Relaxed structures: HfNi4Au

In HfNi4Au, one Ni atom in 16 was replaced by Li, Co or Pd. All runs used one cell of 24 atoms, in which the atoms and the lattice relaxed.

HfNi4Au (F-43m), relaxed in HSE03:
{"group": "F-43m", "cell": {"a": 6.759}, "sites": [["Au", "4d", 0.25, 0.25, 0.75], ["Hf", "4a", 0, 0, 0], ["Ni", "16e", 0.1246, 0.1246, 0.3754]]}

Li substituting for Ni in HfNi4Au (F-43m), 1 in 16, relaxed in r2SCAN:
{"group": "R3m", "cell": {"a": 9.562, "c": 11.67}, "sites": [["Au", "3a", 0, 0, 0.751], ["Au", "9b", 0.1696, 0.3392, 0.082], ["Hf", "3a", 0, 0, 0.0006], ["Hf", "9b", 0.1701, 0.3403, 0.3316], ["Li", "3a", 0, 0, 0.3774], ["Ni", "9b", 0.0833, 0.1666, 0.5424], ["Ni", "9b", 0.1664, 0.0832, 0.2082], ["Ni", "9b", 0.1676, 0.3351, 0.7093], ["Ni", "18c", 0.0008, 0.2507, 0.8751]]}

Li substituting for Ni in HfNi4Au (F-43m), 1 in 16, relaxed in PBEsol:
{"group": "R3m", "cell": {"a": 9.525, "c": 11.618}, "sites": [["Au", "3a", 0, 0, 0.7509], ["Au", "9b", 0.1693, 0.3385, 0.0822], ["Hf", "3a", 0, 0, 0.0007], ["Hf", "9b", 0.17, 0.34, 0.3316], ["Li", "3a", 0, 0, 0.3773], ["Ni", "9b", 0.0833, 0.1666, 0.5422], ["Ni", "9b", 0.1664, 0.0832, 0.2085], ["Ni", "9b", 0.1675, 0.3351, 0.7092], ["Ni", "18c", 0.0008, 0.2506, 0.875]]}

Li substituting for Ni in HfNi4Au (F-43m), 1 in 16, relaxed in r2SCAN+rVV10:
{"group": "R3m", "cell": {"a": 9.527, "c": 11.624}, "sites": [["Au", "3a", 0, 0, 0.7509], ["Au", "9b", 0.1695, 0.3389, 0.0821], ["Hf", "3a", 0, 0, 0.0007], ["Hf", "9b", 0.17, 0.34, 0.3317], ["Li", "3a", 0, 0, 0.3773], ["Ni", "9b", 0.0833, 0.1665, 0.5422], ["Ni", "9b", 0.1664, 0.0832, 0.2084], ["Ni", "9b", 0.1675, 0.3351, 0.7093], ["Ni", "18c", 0.0008, 0.2506, 0.8751]]}

Li substituting for Ni in HfNi4Au (F-43m), 1 in 16, relaxed in HSE06:
{"group": "R3m", "cell": {"a": 9.573, "c": 11.674}, "sites": [["Au", "3a", 0, 0, 0.7509], ["Au", "9b", 0.1684, 0.3368, 0.0824], ["Hf", "3a", 0, 0, 0.0006], ["Hf", "9b", 0.1708, 0.3415, 0.3317], ["Li", "3a", 0, 0, 0.3776], ["Ni", "9b", 0.0834, 0.1668, 0.5403], ["Ni", "9b", 0.1664, 0.0832, 0.2099], ["Ni", "9b", 0.1675, 0.3349, 0.7093], ["Ni", "18c", 0.0007, 0.2507, 0.875]]}

Li substituting for Ni in HfNi4Au (F-43m), 1 in 16, relaxed in HSE03:
{"group": "R3m", "cell": {"a": 9.58, "c": 11.682}, "sites": [["Au", "3a", 0, 0, 0.7508], ["Au", "9b", 0.1685, 0.3371, 0.0824], ["Hf", "3a", 0, 0, 0.0007], ["Hf", "9b", 0.1707, 0.3414, 0.3316], ["Li", "3a", 0, 0, 0.3776], ["Ni", "9b", 0.0834, 0.1669, 0.5404], ["Ni", "9b", 0.1664, 0.0832, 0.2098], ["Ni", "9b", 0.1675, 0.335, 0.7093], ["Ni", "18c", 0.0007, 0.2507, 0.8751]]}

Co substituting for Ni in HfNi4Au (F-43m), 1 in 16, spin-polarized, relaxed in r2SCAN:
{"group": "R3m", "cell": {"a": 9.562, "c": 11.689}, "sites": [["Au", "3a", 0, 0, 0.7493], ["Au", "9b", 0.0009, 0.5004, 0.75], ["Co", "3a", 0, 0, 0.378], ["Hf", "3a", 0, 0, 0], ["Hf", "9b", 0.1676, 0.3352, 0.3329], ["Ni", "9b", 0.0835, 0.167, 0.5401], ["Ni", "9b", 0.1669, 0.3337, 0.7088], ["Ni", "9b", 0.1676, 0.0838, 0.2095], ["Ni", "18c", 0.0006, 0.2501, 0.8748]]}

Co substituting for Ni in HfNi4Au (F-43m), 1 in 16, spin-polarized, relaxed in PBEsol:
{"group": "R3m", "cell": {"a": 9.505, "c": 11.647}, "sites": [["Au", "3a", 0, 0, 0.7497], ["Au", "9b", 0.0004, 0.5002, 0.7501], ["Co", "3a", 0, 0, 0.3758], ["Hf", "3a", 0, 0, 0.0003], ["Hf", "9b", 0.0003, 0.5002, 0.0001], ["Ni", "9b", 0.0002, 0.5001, 0.3754], ["Ni", "9b", 0.083, 0.166, 0.5402], ["Ni", "9b", 0.1671, 0.0835, 0.2092], ["Ni", "18c", 0.0005, 0.2503, 0.8749]]}

Co substituting for Ni in HfNi4Au (F-43m), 1 in 16, spin-polarized, relaxed in r2SCAN+rVV10:
{"group": "R3m", "cell": {"a": 9.525, "c": 11.645}, "sites": [["Au", "3a", 0, 0, 0.7493], ["Au", "9b", 0.0008, 0.5004, 0.75], ["Co", "3a", 0, 0, 0.3779], ["Hf", "3a", 0, 0, 0], ["Hf", "9b", 0.1676, 0.3351, 0.3329], ["Ni", "9b", 0.0835, 0.1669, 0.5401], ["Ni", "9b", 0.1669, 0.3337, 0.7088], ["Ni", "9b", 0.1676, 0.0838, 0.2094], ["Ni", "18c", 0.0007, 0.2501, 0.8748]]}

Co substituting for Ni in HfNi4Au (F-43m), 1 in 16, spin-polarized, relaxed in HSE06 (doubtful):
{"group": "R3m", "cell": {"a": 9.611, "c": 11.726}, "sites": [["Au", "3a", 0, 0, 0.7487], ["Au", "9b", 0.0011, 0.5006, 0.75], ["Co", "3a", 0, 0, 0.3797], ["Hf", "3a", 0, 0, 0.9997], ["Hf", "9b", 0.168, 0.3361, 0.3326], ["Ni", "9b", 0.0839, 0.1678, 0.5401], ["Ni", "9b", 0.1669, 0.3338, 0.7093], ["Ni", "9b", 0.1682, 0.0841, 0.2087], ["Ni", "18c", 0.0011, 0.2497, 0.875]]}

Co substituting for Ni in HfNi4Au (F-43m), 1 in 16, spin-polarized, relaxed in HSE03 (doubtful):
{"group": "R3m", "cell": {"a": 9.616, "c": 11.735}, "sites": [["Au", "3a", 0, 0, 0.7487], ["Au", "9b", 0.0011, 0.5005, 0.75], ["Co", "3a", 0, 0, 0.3796], ["Hf", "3a", 0, 0, 0.9997], ["Hf", "9b", 0.1681, 0.3361, 0.3326], ["Ni", "9b", 0.0839, 0.1678, 0.5401], ["Ni", "9b", 0.1669, 0.3338, 0.7092], ["Ni", "9b", 0.1682, 0.0841, 0.2088], ["Ni", "18c", 0.001, 0.2497, 0.875]]}

Pd substituting for Ni in HfNi4Au (F-43m), 1 in 16, relaxed in r2SCAN:
{"group": "R3m", "cell": {"a": 9.575, "c": 11.825}, "sites": [["Au", "3a", 0, 0, 0.7521], ["Au", "9b", 0.0046, 0.5023, 0.7502], ["Hf", "3a", 0, 0, 0.9982], ["Hf", "9b", 0.168, 0.3359, 0.3333], ["Ni", "9b", 0.0001, 0.5001, 0.3753], ["Ni", "9b", 0.0837, 0.1674, 0.5471], ["Ni", "9b", 0.1688, 0.0844, 0.203], ["Ni", "18c", 0.0004, 0.2504, 0.8746], ["Pd", "3a", 0, 0, 0.3755]]}

Pd substituting for Ni in HfNi4Au (F-43m), 1 in 16, relaxed in PBEsol:
{"group": "R3m", "cell": {"a": 9.537, "c": 11.777}, "sites": [["Au", "3a", 0, 0, 0.7519], ["Au", "9b", 0.0044, 0.5022, 0.7502], ["Hf", "3a", 0, 0, 0.9983], ["Hf", "9b", 0.1679, 0.3357, 0.3333], ["Ni", "9b", 0.0001, 0.5001, 0.3753], ["Ni", "9b", 0.0837, 0.1674, 0.5468], ["Ni", "9b", 0.1687, 0.0843, 0.2032], ["Ni", "18c", 0.0004, 0.2504, 0.8746], ["Pd", "3a", 0, 0, 0.3755]]}

Pd substituting for Ni in HfNi4Au (F-43m), 1 in 16, relaxed in r2SCAN+rVV10:
{"group": "R3m", "cell": {"a": 9.54, "c": 11.78}, "sites": [["Au", "3a", 0, 0, 0.752], ["Au", "9b", 0.0045, 0.5023, 0.7502], ["Hf", "3a", 0, 0, 0.9982], ["Hf", "9b", 0.1679, 0.3359, 0.3333], ["Ni", "9b", 0.0001, 0.5001, 0.3753], ["Ni", "9b", 0.0837, 0.1674, 0.547], ["Ni", "9b", 0.1688, 0.0844, 0.203], ["Ni", "18c", 0.0004, 0.2504, 0.8746], ["Pd", "3a", 0, 0, 0.3755]]}

Pd substituting for Ni in HfNi4Au (F-43m), 1 in 16, relaxed in HSE06:
{"group": "R3m", "cell": {"a": 9.581, "c": 11.837}, "sites": [["Au", "3a", 0, 0, 0.7522], ["Au", "9b", 0.0038, 0.5019, 0.7501], ["Hf", "3a", 0, 0, 0.9984], ["Hf", "9b", 0.1681, 0.3362, 0.3333], ["Ni", "9b", 0.0001, 0.5, 0.3753], ["Ni", "9b", 0.0836, 0.1673, 0.5472], ["Ni", "9b", 0.1686, 0.0843, 0.2028], ["Ni", "18c", 0.0004, 0.2503, 0.8747], ["Pd", "3a", 0, 0, 0.3754]]}

Pd substituting for Ni in HfNi4Au (F-43m), 1 in 16, relaxed in HSE03:
{"group": "R3m", "cell": {"a": 9.588, "c": 11.845}, "sites": [["Au", "3a", 0, 0, 0.7522], ["Au", "9b", 0.0039, 0.502, 0.7501], ["Hf", "3a", 0, 0, 0.9984], ["Hf", "9b", 0.1681, 0.3362, 0.3333], ["Ni", "9b", 0.0001, 0.5001, 0.3753], ["Ni", "9b", 0.0837, 0.1673, 0.5472], ["Ni", "9b", 0.1686, 0.0843, 0.2028], ["Ni", "18c", 0.0004, 0.2503, 0.8747], ["Pd", "3a", 0, 0, 0.3754]]}
